Relaxed surfaces of Te3Pb2Sb2 (R-3m)

Miller indices refer to the conventional cell with roughly a = 5.0 Å, c = 38.0 Å. A slab's termination, or an adsorbate's site, needn't be the most stable one. Unless it was free, the lattice is the bulk crystal's, which may come from another functional.

A (01-18) slab (8 Pb, 8 Sb and 12 Te atoms), relaxed in r2SCAN+rVV10 with the first 10 atoms held:
28
Lattice="5.0119 0 0 0 16.6403 0 0 0 26.025" pbc="T T F"
Sb 0 0.293 11.413
Te 2.506 3.27 12.282
Pb 0 5.355 12.287
Te 2.506 7.583 12.43
Pb 0 9.811 12.574
Te 2.506 11.896 12.578
Sb 0 14.873 13.447
Sb 2.506 13.914 14.532
Te 0 0.251 15.401
Pb 2.506 2.336 15.405
Sb 0 4.023 7.308
Sb 2.506 2.373 7.622
Te 0 5.986 9.221
Pb 2.506 8.206 9.46
Te 0 10.316 9.519
Te 0 14.781 9.583
Pb 2.506 12.753 9.696
Sb 2.506 1.348 10.269
Te 0 4.535 15.523
Te 0 8.859 15.834
Pb 2.506 6.742 16.047
Sb 2.506 12.08 16.954
Sb 0 10.678 17.866
Pb 0 16.424 18.394
Te 2.506 1.91 18.472
Pb 0 4.444 18.585
Te 2.506 14.28 18.582
Te 2.506 6.367 18.953
